Relaxed point defects in ZrSn2O6 (Pbcn)

Each is one defect in a periodic cell, named by the atoms that it adds and removes. Nearby atoms may have rearranged, and its site needn't be the most stable one. Unless it was free, the lattice is the bulk crystal's, which may come from another functional.

One Zr vacancy (O96Sn32Zr15, charge -4), loosely relaxed in r2SCAN:
143
Lattice="0 -11.4677 0 0 -5.7338 10.4882 -14.4812 0 0" pbc="T T T"
O -1.192 -8.792 0.028
O -5.936 -6.319 0.312
O -1.401 -3.483 0.347
O -1.283 -0.651 0.35
O -5.921 -0.589 0.306
O -6.147 -9.219 0.409
O -6.15 -3.489 0.421
O -10.966 -9.227 0.526
O -10.752 -6.373 0.518
O -1.166 -6.221 0.466
O -10.931 -3.497 0.464
O -10.696 -0.645 0.497
Sn -4.793 -10.51 1.221
Sn -2.398 -7.665 1.206
Sn -4.792 -4.785 1.223
Zr -7.241 -7.573 1.31
Zr -0.002 -4.631 1.311
Sn -2.457 -1.911 1.252
Zr -7.24 -1.833 1.311
Sn -9.687 -10.509 1.4
Sn -12.084 -7.663 1.415
Sn -9.689 -4.786 1.398
Sn -12.022 -1.913 1.366
O -3.786 -12.115 2.124
O -3.517 -9.227 2.096
O -3.728 -6.374 2.103
O -8.333 -9.219 2.211
O -13.317 -6.221 2.154
O -8.331 -3.489 2.2
O -3.551 -3.497 2.157
O -13.2 -12.122 2.27
O -8.56 -12.057 2.315
O -8.546 -6.32 2.309
O -13.08 -3.482 2.274
O -13.289 -8.792 2.593
O -5.922 -10.858 2.94
O -1.298 -2.336 2.916
O -6.132 -7.988 3.03
O -1.439 -7.935 2.991
O -1.056 -5.154 3.026
O -5.9 -5.141 2.95
O -6.152 -2.245 3.037
O -1.249 -10.929 3.13
O -10.753 -10.822 3.138
O -10.868 -7.994 3.11
O -10.742 -5.105 3.139
O -10.871 -2.296 3.087
Zr -0.002 -12.293 3.72
Zr -14.354 -6.898 3.794
Sn -4.771 -6.71 3.85
Sn -2.371 -3.866 3.836
Sn -4.809 -12.421 3.864
Zr -7.251 -9.632 3.937
Sn -2.413 -9.558 3.855
Zr -7.234 -3.899 3.923
Sn -9.702 -12.426 4.023
Sn -12.084 -9.529 4.021
Sn -9.676 -6.686 4.029
Sn -12.068 -3.798 4.011
O -3.532 -13.739 4.717
O -3.708 -5.129 4.733
O -8.345 -13.722 4.832
O -3.756 -10.841 4.751
O -8.323 -7.98 4.837
O -3.548 -8.019 4.791
O -13.331 -5.167 4.793
O -13.156 -13.723 4.886
O -8.573 -10.878 4.934
O -13.349 -10.843 4.887
O -8.557 -5.134 4.929
O -13.111 -7.975 5.025
O -5.931 -12.069 5.567
O -1.339 -9.25 5.613
O -1.062 -6.413 5.559
O -5.9 -6.339 5.561
O -1.373 -3.55 5.585
O -6.133 -3.489 5.646
O -1.076 -12.118 5.658
O -10.925 -9.203 5.737
O -6.148 -9.225 5.658
O -10.94 -3.47 5.724
O -10.775 -12.098 5.757
O -10.739 -6.368 5.773
Sn -2.422 -13.387 6.413
Sn -4.794 -10.502 6.478
Sn -2.353 -7.653 6.488
Zr -14.456 -4.824 6.505
Sn -4.781 -4.781 6.465
Sn -12.128 -13.387 6.621
Zr -7.255 -13.309 6.55
Zr -0.027 -10.558 6.603
Sn -9.701 -10.515 6.645
Zr -7.227 -7.575 6.558
Sn -9.689 -4.768 6.63
Sn -12.061 -7.652 6.697
O -3.742 -12.101 7.337
O -3.559 -14.936 7.374
O -3.545 -9.203 7.385
O -3.706 -6.364 7.352
O -13.144 -14.983 7.497
O -8.333 -14.96 7.451
O -13.42 -12.147 7.549
O -8.581 -12.072 7.548
O -13.11 -9.284 7.525
O -8.348 -9.223 7.463
O -13.406 -6.383 7.454
O -8.551 -6.334 7.543
O -1.37 -13.708 8.085
O -5.926 -10.868 8.18
O -1.327 -7.989 8.223
O -5.909 -5.145 8.175
O -1.132 -5.109 8.22
O -10.931 -13.751 8.317
O -6.16 -13.713 8.273
O -1.151 -10.9 8.316
O -6.138 -7.987 8.277
O -10.775 -10.863 8.376
O -10.949 -8.005 8.392
O -10.727 -5.107 8.359
Sn -2.397 -15.264 9.089
Sn -4.806 -12.42 9.079
Sn -2.414 -9.53 9.097
Sn -4.779 -6.692 9.087
Zr -7.231 -15.365 9.172
Zr -7.247 -9.633 9.186
Sn -9.671 -6.687 9.246
Sn -12.067 -15.288 9.253
Zr -0.128 -12.63 9.314
Sn -9.709 -12.443 9.259
Sn -12.111 -9.6 9.273
Zr -0.002 -6.56 9.391
O -13.234 -16.658 9.978
O -3.73 -16.556 9.97
O -3.612 -13.727 9.998
O -3.74 -10.839 9.969
O -3.611 -8.03 10.022
O -13.041 -13.667 10.116
O -8.351 -13.723 10.08
O -13.425 -10.888 10.085
O -8.331 -7.979 10.074
O -8.561 -16.592 10.169
O -8.581 -10.875 10.159
O -13.181 -8.067 10.191

One Zr vacancy (O96Sn32Zr15, charge -3, atomic moments summing to 0.9 μB), loosely relaxed in r2SCAN:
143
Lattice="0 -11.4677 0 0 -5.7338 10.4882 -14.4812 0 0" pbc="T T T"
O -1.19 -8.805 0.03
O -5.934 -6.321 0.313
O -1.389 -3.468 0.333
O -5.918 -0.591 0.308
O -6.144 -9.218 0.408
O -6.146 -3.487 0.42
O -1.277 -0.644 0.377
O -10.984 -9.239 0.531
O -10.754 -6.375 0.514
O -1.166 -6.22 0.457
O -10.936 -3.504 0.467
O -10.705 -0.642 0.493
Sn -4.798 -10.513 1.219
Sn -2.399 -7.66 1.203
Sn -4.797 -4.788 1.224
Zr -7.241 -7.577 1.311
Zr -0.001 -4.634 1.313
Sn -2.468 -1.924 1.259
Zr -7.241 -1.833 1.311
Sn -9.685 -10.51 1.402
Sn -12.083 -7.659 1.416
Sn -9.683 -4.789 1.396
Sn -12.012 -1.921 1.36
O -3.777 -12.113 2.127
O -3.5 -9.24 2.09
O -3.726 -6.376 2.107
O -13.2 -12.108 2.248
O -8.335 -9.219 2.212
O -13.318 -6.218 2.157
O -8.335 -3.487 2.201
O -3.545 -3.505 2.156
O -8.564 -12.058 2.314
O -8.545 -6.32 2.309
O -13.094 -3.464 2.286
O -13.291 -8.791 2.598
O -5.916 -10.856 2.941
O -1.289 -2.34 2.914
O -6.129 -7.989 3.029
O -1.433 -7.949 2.989
O -1.057 -5.159 3.028
O -5.9 -5.137 2.951
O -6.15 -2.246 3.035
O -10.758 -10.824 3.136
O -10.873 -7.991 3.112
O -10.743 -5.11 3.133
O -10.886 -2.288 3.092
O -1.263 -10.97 3.183
Zr -14.424 -12.363 3.735
Zr -14.352 -6.898 3.799
Sn -2.373 -3.871 3.84
Sn -4.814 -12.422 3.862
Zr -7.249 -9.631 3.937
Sn -2.438 -9.537 3.862
Sn -4.782 -6.701 3.851
Zr -7.236 -3.895 3.925
Sn -9.699 -12.424 4.023
Sn -12.077 -9.526 4.024
Sn -9.671 -6.687 4.029
Sn -12.059 -3.812 4.01
O -3.528 -13.737 4.712
O -3.703 -5.131 4.74
O -8.347 -13.721 4.833
O -3.749 -10.841 4.751
O -8.323 -7.98 4.838
O -3.554 -8.006 4.792
O -13.335 -5.164 4.803
O -13.156 -13.728 4.89
O -13.352 -10.852 4.872
O -8.575 -10.876 4.933
O -8.56 -5.132 4.927
O -13.12 -7.979 5.038
O -5.925 -12.066 5.568
O -1.09 -12.109 5.622
O -1.347 -9.25 5.605
O -1.049 -6.415 5.578
O -5.902 -6.335 5.564
O -6.133 -3.484 5.646
O -1.365 -3.54 5.584
O -10.928 -9.201 5.741
O -6.145 -9.221 5.658
O -10.945 -3.467 5.724
O -10.779 -12.093 5.753
O -10.743 -6.36 5.769
Sn -2.435 -13.384 6.414
Zr -7.255 -13.307 6.55
Sn -4.797 -10.499 6.48
Sn -2.365 -7.645 6.486
Zr -14.465 -4.808 6.511
Sn -4.787 -4.78 6.466
Sn -12.115 -13.382 6.624
Sn -9.697 -10.513 6.644
Zr -0.01 -10.528 6.596
Zr -7.229 -7.575 6.56
Sn -9.686 -4.765 6.629
Sn -12.049 -7.646 6.698
O -3.737 -12.094 7.34
O -3.557 -14.935 7.372
O -3.539 -9.2 7.383
O -3.703 -6.359 7.357
O -13.14 -14.981 7.502
O -8.336 -14.955 7.451
O -13.436 -12.146 7.521
O -8.58 -12.068 7.546
O -13.115 -9.271 7.53
O -8.349 -9.219 7.463
O -13.394 -6.376 7.485
O -8.556 -6.33 7.542
O -1.366 -13.708 8.08
O -5.922 -10.866 8.182
O -1.324 -7.991 8.219
O -5.908 -5.142 8.178
O -1.132 -5.118 8.232
O -10.928 -13.742 8.317
O -6.159 -13.713 8.271
O -1.144 -10.895 8.3
O -6.136 -7.987 8.276
O -10.781 -10.865 8.37
O -10.951 -8.003 8.397
O -10.735 -5.108 8.358
Sn -2.405 -15.264 9.086
Sn -4.81 -12.421 9.081
Sn -2.421 -9.544 9.095
Sn -4.784 -6.692 9.087
Zr -7.233 -15.364 9.172
Sn -12.049 -15.274 9.247
Zr -7.246 -9.629 9.184
Sn -9.667 -6.687 9.248
Zr -0.124 -12.622 9.306
Sn -9.701 -12.436 9.259
Sn -12.106 -9.602 9.272
Zr -0.047 -6.616 9.374
O -13.232 -16.686 9.937
O -3.724 -16.561 9.974
O -3.605 -13.725 9.996
O -3.738 -10.844 9.974
O -3.596 -8.023 10.016
O -13.048 -13.678 10.116
O -8.353 -13.723 10.081
O -13.427 -10.888 10.081
O -8.332 -7.98 10.075
O -8.565 -16.59 10.169
O -8.581 -10.872 10.158
O -13.186 -8.066 10.192

One Sn vacancy (O96Sn31Zr16, charge -4), loosely relaxed in r2SCAN:
143
Lattice="0 -11.4677 0 0 -5.7338 10.4882 -14.4812 0 0" pbc="T T T"
O -1.365 -9.215 0.344
O -5.903 -6.337 0.336
O -1.343 -3.491 0.346
O -5.899 -0.603 0.328
O -10.937 -9.213 0.435
O -6.128 -9.22 0.388
O -1.102 -6.359 0.423
O -6.117 -3.494 0.4
O -1.136 -0.636 0.354
O -10.775 -6.344 0.476
O -10.933 -3.471 0.503
O -10.764 -0.63 0.46
Sn -4.81 -10.514 1.236
Sn -2.426 -7.651 1.237
Sn -4.794 -4.776 1.238
Sn -2.406 -1.914 1.248
Zr -7.254 -7.578 1.324
Zr -7.244 -1.847 1.311
Sn -9.724 -10.495 1.43
Zr -14.436 -10.432 1.362
Sn -12.032 -7.699 1.449
Sn -9.688 -4.798 1.392
Zr -14.469 -4.724 1.357
Sn -12.025 -1.881 1.422
O -3.722 -12.096 2.131
O -3.559 -9.214 2.14
O -13.37 -9.034 2.09
O -3.717 -6.353 2.133
O -3.537 -3.481 2.149
O -13.419 -12.118 2.184
O -8.293 -9.226 2.192
O -13.343 -6.299 2.217
O -8.333 -3.494 2.189
O -8.477 -12.068 2.287
O -8.524 -6.301 2.301
O -13.132 -3.464 2.287
O -10.775 -10.984 3.016
O -5.885 -10.865 2.967
O -1.16 -10.866 3.025
O -10.832 -7.98 2.988
O -6.117 -7.982 3.022
O -1.413 -7.984 2.986
O -5.897 -5.123 2.962
O -1.114 -5.126 3.037
O -6.126 -2.265 3.032
O -1.349 -2.271 2.972
O -10.749 -5.111 3.115
O -10.918 -2.309 3.106
Sn -4.801 -12.443 3.863
Zr -7.254 -9.636 3.934
Sn -2.45 -9.564 3.86
Zr -14.399 -6.871 3.923
Sn -4.805 -6.686 3.863
Zr -7.274 -3.897 3.929
Sn -2.407 -3.826 3.87
Zr -14.436 -12.412 3.99
Sn -9.716 -12.366 3.98
Sn -9.72 -6.76 4.005
Sn -12.043 -3.841 4
O -8.359 -13.706 4.805
O -3.55 -13.745 4.782
O -3.724 -10.866 4.761
O -8.282 -7.968 4.816
O -3.57 -7.999 4.778
O -13.377 -5.127 4.805
O -3.718 -5.113 4.764
O -13.142 -13.769 4.905
O -13.464 -10.961 4.892
O -8.528 -10.882 4.94
O -8.576 -5.153 4.906
O -13.325 -7.97 5.057
O -5.9 -12.083 5.585
O -1.402 -9.223 5.588
O -5.901 -6.334 5.588
O -1.138 -6.34 5.626
O -1.348 -3.49 5.613
O -1.164 -12.092 5.679
O -6.12 -9.224 5.653
O -10.794 -6.317 5.714
O -10.947 -3.482 5.718
O -6.157 -3.488 5.651
O -10.731 -12.115 5.763
O -10.786 -9.091 5.792
Sn -2.428 -13.39 6.502
Zr -7.291 -13.293 6.534
Sn -4.799 -10.515 6.488
Zr -14.407 -10.408 6.47
Sn -12.029 -7.743 6.546
Sn -2.424 -7.64 6.476
Zr -14.453 -4.783 6.529
Sn -4.815 -4.767 6.484
Sn -12.051 -13.373 6.61
Sn -9.718 -10.476 6.611
Zr -7.246 -7.594 6.557
Sn -9.696 -4.79 6.609
O -8.35 -14.958 7.436
O -3.547 -14.947 7.407
O -3.723 -12.092 7.39
O -3.547 -9.205 7.399
O -3.709 -6.343 7.381
O -13.139 -14.95 7.5
O -13.368 -12.089 7.454
O -8.571 -12.043 7.549
O -8.296 -9.226 7.462
O -13.353 -6.367 7.456
O -8.572 -6.334 7.532
O -13.146 -9.207 7.598
O -1.347 -13.727 8.232
O -5.899 -10.865 8.205
O -1.343 -7.983 8.203
O -5.908 -5.128 8.207
O -10.916 -13.733 8.307
O -6.157 -13.706 8.259
O -1.104 -10.847 8.267
O -6.119 -7.979 8.278
O -10.76 -5.098 8.346
O -1.103 -5.12 8.261
O -10.772 -10.844 8.377
O -10.967 -7.962 8.381
Sn -2.411 -15.302 9.115
Sn -4.814 -12.436 9.106
Sn -2.408 -9.564 9.1
Sn -4.79 -6.697 9.105
Zr -7.266 -15.352 9.177
Sn -12.056 -15.265 9.236
Zr -14.464 -12.444 9.171
Sn -9.7 -12.416 9.248
Zr -7.247 -9.629 9.178
Zr -14.443 -6.751 9.175
Sn -9.688 -6.678 9.248
Sn -12.039 -9.535 9.28
O -3.715 -16.589 10
O -3.547 -13.73 10.011
O -3.706 -10.861 10
O -3.533 -8.003 10.014
O -13.381 -16.562 10.057
O -8.338 -13.698 10.068
O -13.073 -13.644 10.068
O -13.39 -10.816 10.092
O -8.328 -7.971 10.062
O -8.588 -16.581 10.167
O -8.571 -10.862 10.16
O -13.136 -7.983 10.194

One Sn vacancy (O96Sn31Zr16, charge -3, atomic moments summing to 0.8 μB), loosely relaxed in r2SCAN:
143
Lattice="0 -11.4677 0 0 -5.7338 10.4882 -14.4812 0 0" pbc="T T T"
O -1.365 -9.218 0.345
O -5.906 -6.327 0.331
O -1.343 -3.493 0.346
O -5.909 -0.603 0.327
O -10.947 -9.22 0.44
O -6.134 -9.221 0.397
O -1.097 -6.361 0.427
O -6.132 -3.48 0.42
O -1.124 -0.64 0.365
O -10.768 -6.351 0.479
O -10.932 -3.471 0.498
O -10.767 -0.601 0.516
Sn -4.809 -10.518 1.237
Sn -2.425 -7.654 1.238
Sn -4.788 -4.767 1.236
Zr -7.246 -7.56 1.313
Sn -2.402 -1.913 1.25
Zr -7.247 -1.84 1.32
Sn -9.676 -10.463 1.372
Zr -14.432 -10.414 1.366
Sn -12.036 -7.692 1.443
Sn -9.679 -4.8 1.385
Zr -0.003 -4.734 1.36
Sn -12.061 -1.911 1.381
O -3.725 -12.097 2.135
O -3.566 -9.215 2.143
O -13.379 -9.006 2.125
O -3.719 -6.353 2.126
O -13.371 -12.086 2.195
O -8.306 -9.226 2.199
O -13.327 -6.293 2.222
O -8.348 -3.48 2.207
O -3.542 -3.475 2.155
O -8.581 -12.061 2.288
O -8.522 -6.3 2.311
O -13.127 -3.463 2.287
O -5.912 -10.883 2.954
O -1.151 -10.871 3.022
O -10.814 -8.011 2.983
O -6.12 -7.983 3.014
O -1.415 -7.99 2.986
O -5.897 -5.129 2.955
O -1.114 -5.13 3.034
O -6.149 -2.256 3.039
O -1.34 -2.276 2.967
O -10.848 -10.853 3.059
O -10.744 -5.096 3.114
O -10.954 -2.212 3.106
Sn -4.804 -12.448 3.865
Zr -7.227 -9.614 3.942
Sn -2.451 -9.572 3.856
Zr -14.391 -6.894 3.915
Sn -4.796 -6.69 3.858
Zr -7.262 -3.923 3.931
Sn -2.402 -3.827 3.868
Zr -14.443 -12.42 3.99
Sn -9.676 -12.414 4.024
Sn -9.722 -6.765 4.008
Sn -12.05 -3.837 4.003
O -8.344 -13.723 4.827
O -3.55 -13.747 4.782
O -3.735 -10.866 4.756
O -8.274 -7.963 4.815
O -3.573 -8.008 4.777
O -13.369 -5.141 4.801
O -3.712 -5.119 4.758
O -13.147 -13.78 4.908
O -13.452 -10.968 4.886
O -8.586 -10.853 4.879
O -8.575 -5.16 4.912
O -13.319 -7.988 5.064
O -5.917 -12.075 5.582
O -1.398 -9.228 5.58
O -5.901 -6.335 5.579
O -1.126 -6.35 5.621
O -1.346 -3.493 5.611
O -10.743 -12.103 5.744
O -1.161 -12.096 5.673
O -6.125 -9.228 5.659
O -10.8 -6.311 5.709
O -10.928 -3.467 5.702
O -6.15 -3.494 5.652
O -10.779 -9.085 5.779
Sn -2.423 -13.393 6.5
Sn -4.796 -10.515 6.491
Zr -14.406 -10.408 6.463
Sn -2.421 -7.645 6.469
Zr -14.454 -4.793 6.513
Sn -4.801 -4.776 6.479
Sn -12.055 -13.375 6.609
Zr -7.262 -13.311 6.555
Sn -9.725 -10.458 6.612
Sn -12.021 -7.749 6.552
Zr -7.246 -7.579 6.565
Sn -9.697 -4.79 6.616
O -8.343 -14.965 7.447
O -3.546 -14.95 7.406
O -3.725 -12.096 7.384
O -3.544 -9.207 7.398
O -3.706 -6.348 7.378
O -13.135 -14.956 7.49
O -13.363 -12.089 7.454
O -8.579 -12.047 7.519
O -8.287 -9.229 7.463
O -13.346 -6.373 7.453
O -8.58 -6.34 7.539
O -13.139 -9.222 7.587
O -1.349 -13.725 8.233
O -5.9 -10.87 8.208
O -1.34 -7.984 8.196
O -5.905 -5.137 8.199
O -10.914 -13.737 8.304
O -6.148 -13.713 8.276
O -1.098 -10.849 8.266
O -6.122 -7.979 8.284
O -1.1 -5.119 8.258
O -10.767 -10.853 8.377
O -10.97 -7.965 8.4
O -10.76 -5.1 8.36
Sn -2.409 -15.302 9.114
Sn -4.799 -12.429 9.109
Sn -2.398 -9.561 9.097
Sn -4.784 -6.702 9.108
Zr -7.24 -15.359 9.173
Sn -12.069 -15.264 9.228
Zr -14.468 -12.44 9.164
Sn -9.693 -12.421 9.242
Zr -7.238 -9.624 9.18
Zr -14.46 -6.736 9.171
Sn -12.046 -9.551 9.269
Sn -9.696 -6.685 9.259
O -3.717 -16.591 10
O -3.547 -13.732 10.014
O -3.704 -10.855 9.999
O -3.531 -8.005 10.018
O -13.38 -16.563 10.065
O -13.076 -13.651 10.077
O -8.344 -13.712 10.074
O -13.385 -10.826 10.096
O -8.339 -7.973 10.081
O -8.57 -16.601 10.158
O -8.56 -10.87 10.158
O -13.146 -7.99 10.17

One interstitial O atom (O97Sn32Zr16, charge -2), loosely relaxed in r2SCAN:
145
Lattice="0 -11.4677 0 0 -5.7338 10.4882 -14.4812 0 0" pbc="T T T"
O -1.363 -9.227 0.294
O -5.934 -6.333 0.326
O -5.903 -0.612 0.286
O -6.137 -9.228 0.4
O -1.131 -6.368 0.378
O -6.143 -3.487 0.404
O -1.336 -3.492 0.375
O -1.091 -0.622 0.425
O -10.957 -9.216 0.472
O -10.779 -6.357 0.484
O -10.974 -3.497 0.459
O -10.789 -0.617 0.484
Sn -4.791 -10.526 1.229
Sn -2.478 -7.661 1.199
Sn -4.82 -4.775 1.25
Zr -0.029 -10.418 1.316
Zr -7.249 -7.605 1.314
Sn -2.408 -1.914 1.278
Zr -7.239 -1.821 1.287
Sn -9.691 -10.507 1.394
Sn -12.065 -7.645 1.398
Sn -9.69 -4.777 1.373
Zr -0.031 -4.809 1.364
Sn -12.063 -1.936 1.371
O -3.738 -12.114 2.122
O -3.534 -9.233 2.147
O -3.744 -6.358 2.125
O -13.377 -12.09 2.196
O -8.33 -9.244 2.221
O -13.418 -6.41 2.25
O -8.358 -3.491 2.204
O -3.537 -3.49 2.161
O -8.615 -12.101 2.272
O -13.136 -9.225 2.298
O -8.577 -6.337 2.283
O -13.159 -3.494 2.28
O -1.355 -8.011 2.82
O -6.011 -10.937 2.862
O -1.113 -10.863 3.038
O -10.858 -8.054 3.03
O -6.132 -8.002 3.036
O -5.928 -5.146 2.955
O -6.155 -2.274 3.019
O -1.326 -2.27 2.988
O -10.783 -10.875 3.112
O -1.135 -5.164 3.073
O -10.789 -5.146 3.1
O -10.962 -2.286 3.098
Sn -4.848 -12.435 3.844
Zr -14.447 -12.468 3.935
Sn -2.365 -9.533 3.945
Sn -4.81 -6.694 3.857
Zr -7.26 -3.893 3.924
Sn -2.432 -3.836 3.873
Sn -9.69 -12.45 3.997
Zr -7.204 -9.651 3.954
Sn -12.031 -9.554 4.023
Zr -0.064 -6.909 4.047
Sn -9.688 -6.712 4.001
Sn -12.075 -3.858 4.009
O -3.881 -10.801 4.566
O -3.75 -5.099 4.744
O -8.35 -13.722 4.837
O -3.539 -13.707 4.755
O -13.39 -10.825 4.842
O -8.342 -7.999 4.824
O -3.504 -7.954 4.754
O -12.838 -7.811 4.792
O -13.414 -5.122 4.849
O -13.145 -13.744 4.901
O -8.57 -10.892 4.904
O -8.579 -5.141 4.904
O -0.669 -8.666 5.1
O -5.883 -12.055 5.599
O -1.083 -12.107 5.639
O -5.906 -6.347 5.579
O -6.147 -3.485 5.648
O -1.349 -3.444 5.583
O -10.774 -12.093 5.719
O -10.917 -9.226 5.737
O -6.108 -9.211 5.669
O -1.197 -6.252 5.712
O -10.971 -3.48 5.73
O -10.728 -6.341 5.751
O -2.302 -9.844 6.139
Sn -2.439 -13.364 6.471
Zr -7.212 -13.285 6.543
Sn -4.619 -10.415 6.47
Zr -0.225 -10.308 6.464
Sn -2.429 -7.715 6.497
Sn -4.809 -4.779 6.478
Zr -0.022 -4.709 6.542
Sn -12.086 -13.347 6.628
Sn -9.675 -10.53 6.625
Sn -12.028 -7.637 6.634
Zr -7.255 -7.586 6.552
Sn -9.677 -4.763 6.629
O -3.553 -14.926 7.365
O -13.412 -12.038 7.423
O -3.684 -12.049 7.39
O -8.353 -9.23 7.448
O -3.68 -6.318 7.372
O -8.342 -14.951 7.457
O -13.167 -14.91 7.542
O -8.58 -12.076 7.538
O -13.178 -9.186 7.48
O -13.376 -6.343 7.455
O -8.581 -6.326 7.546
O -3.854 -8.961 7.726
O -1.354 -13.728 8.189
O -5.896 -10.859 8.164
O -1.314 -8.037 8.192
O -5.898 -5.14 8.189
O -10.959 -13.72 8.336
O -6.144 -13.72 8.274
O -10.787 -10.868 8.342
O -1.098 -10.817 8.33
O -6.24 -7.937 8.313
O -1.104 -5.116 8.292
O -10.951 -8.002 8.351
O -10.782 -5.119 8.354
Sn -2.456 -15.295 9.076
Zr -14.478 -12.455 9.129
Sn -4.831 -12.404 9.088
Sn -2.461 -9.55 9.146
Sn -4.775 -6.749 9.069
Zr -7.233 -15.381 9.169
Sn -12.062 -15.284 9.247
Sn -12.097 -9.577 9.212
Zr -7.232 -9.641 9.157
Zr -0.003 -6.737 9.175
Sn -9.686 -12.435 9.252
Sn -9.686 -6.697 9.258
O -3.717 -16.597 9.979
O -3.57 -13.729 9.974
O -3.719 -10.877 10.036
O -13.388 -16.574 10.085
O -8.353 -13.729 10.079
O -13.377 -10.86 10.103
O -8.591 -10.869 10.143
O -13.144 -7.989 10.125
O -8.372 -8.001 10.093
O -3.509 -7.963 10.083
O -8.582 -16.608 10.167
O -13.152 -13.724 10.155

One interstitial O atom (O97Sn32Zr16, charge -1, atomic moments summing to 0.9 μB), loosely relaxed in r2SCAN:
145
Lattice="0 -11.4677 0 0 -5.7338 10.4882 -14.4812 0 0" pbc="T T T"
O -1.375 -9.222 0.349
O -5.926 -6.337 0.329
O -1.354 -3.489 0.349
O -5.928 -0.609 0.326
O -6.152 -9.219 0.404
O -1.132 -6.366 0.39
O -6.156 -3.489 0.409
O -1.117 -0.63 0.417
O -10.976 -9.224 0.46
O -10.796 -6.347 0.478
O -10.967 -3.488 0.484
O -10.79 -0.617 0.489
Sn -4.831 -10.524 1.232
Sn -2.458 -7.642 1.241
Sn -4.821 -4.776 1.236
Zr -0.022 -10.45 1.318
Zr -7.26 -7.582 1.313
Sn -2.443 -1.923 1.252
Zr -7.266 -1.849 1.31
Sn -9.7 -10.503 1.386
Sn -12.07 -7.648 1.382
Sn -9.699 -4.787 1.388
Zr -0.038 -4.773 1.357
Sn -12.066 -1.924 1.382
O -3.728 -12.088 2.141
O -3.582 -9.215 2.129
O -3.742 -6.347 2.135
O -13.398 -12.095 2.195
O -8.336 -9.24 2.201
O -13.425 -6.401 2.224
O -8.373 -3.49 2.214
O -3.555 -3.484 2.155
O -8.602 -12.084 2.283
O -13.154 -9.214 2.302
O -8.585 -6.329 2.293
O -13.164 -3.488 2.284
O -5.955 -10.897 2.93
O -5.934 -5.139 2.944
O -10.82 -8.079 2.981
O -6.162 -7.988 3.035
O -1.402 -8.018 2.961
O -6.161 -2.267 3.029
O -1.346 -2.283 2.966
O -10.782 -10.887 3.097
O -1.118 -10.845 3.055
O -10.811 -5.158 3.105
O -1.14 -5.159 3.059
O -10.971 -2.282 3.105
Sn -2.503 -9.574 3.849
Zr -14.478 -12.496 3.936
Sn -4.843 -12.444 3.858
Zr -7.254 -9.635 3.934
Sn -4.841 -6.682 3.859
Zr -7.268 -3.903 3.934
Sn -2.447 -3.844 3.872
Sn -9.693 -12.45 3.999
Sn -12.014 -9.559 3.997
Zr -0.005 -6.862 4.025
Sn -9.706 -6.719 4.001
Sn -12.081 -3.855 4.01
O -3.81 -10.866 4.718
O -3.585 -7.973 4.75
O -12.669 -7.701 4.699
O -8.361 -13.731 4.836
O -3.551 -13.723 4.764
O -13.294 -10.92 4.822
O -8.362 -7.995 4.832
O -13.431 -5.117 4.848
O -3.758 -5.107 4.762
O -13.165 -13.765 4.907
O -8.587 -10.887 4.907
O -8.591 -5.14 4.903
O -0.018 -8.622 5.223
O -5.93 -12.074 5.589
O -1.091 -12.099 5.639
O -5.936 -6.328 5.585
O -1.362 -3.455 5.586
O -10.762 -12.11 5.73
O -10.938 -9.24 5.741
O -6.16 -9.22 5.66
O -1.216 -6.308 5.672
O -10.974 -3.493 5.725
O -6.161 -3.483 5.655
O -1.852 -9.51 5.799
O -10.709 -6.347 5.772
Sn -2.444 -13.361 6.477
Sn -4.812 -10.496 6.488
Zr -0.034 -10.354 6.461
Sn -2.513 -7.653 6.493
Sn -4.831 -4.765 6.492
Sn -12.076 -13.372 6.617
Zr -7.255 -13.31 6.558
Sn -9.684 -10.531 6.632
Sn -12.015 -7.635 6.645
Zr -7.268 -7.58 6.558
Sn -9.68 -4.767 6.632
Zr -0.042 -4.718 6.551
O -3.556 -14.93 7.386
O -13.383 -12.055 7.43
O -3.708 -12.054 7.386
O -13.4 -6.365 7.438
O -3.739 -6.325 7.396
O -13.177 -14.931 7.525
O -8.361 -14.946 7.462
O -8.587 -12.073 7.548
O -13.123 -9.191 7.525
O -8.362 -9.226 7.456
O -3.704 -9.133 7.512
O -8.567 -6.316 7.561
O -1.359 -13.722 8.204
O -5.937 -10.884 8.195
O -1.37 -7.997 8.189
O -5.921 -5.13 8.209
O -10.967 -13.729 8.335
O -6.149 -13.724 8.276
O -1.096 -10.812 8.265
O -6.186 -7.973 8.292
O -10.793 -5.124 8.35
O -1.125 -5.116 8.292
O -10.784 -10.866 8.354
O -10.938 -7.997 8.362
Sn -2.456 -15.287 9.105
Sn -4.823 -12.425 9.102
Zr -0.004 -12.441 9.134
Sn -2.451 -9.563 9.108
Sn -4.821 -6.709 9.107
Zr -7.257 -15.364 9.181
Sn -12.079 -15.29 9.237
Sn -12.065 -9.569 9.248
Zr -7.263 -9.632 9.177
Zr -0.021 -6.761 9.171
Sn -9.701 -12.437 9.254
Sn -9.689 -6.687 9.26
O -3.73 -16.593 10.002
O -3.556 -13.725 10.006
O -3.725 -10.866 10.011
O -3.546 -7.989 10.031
O -13.406 -16.582 10.073
O -13.167 -13.725 10.142
O -8.367 -13.723 10.081
O -13.39 -10.846 10.098
O -13.147 -7.989 10.138
O -8.37 -7.994 10.087
O -8.592 -16.603 10.168
O -8.597 -10.875 10.16
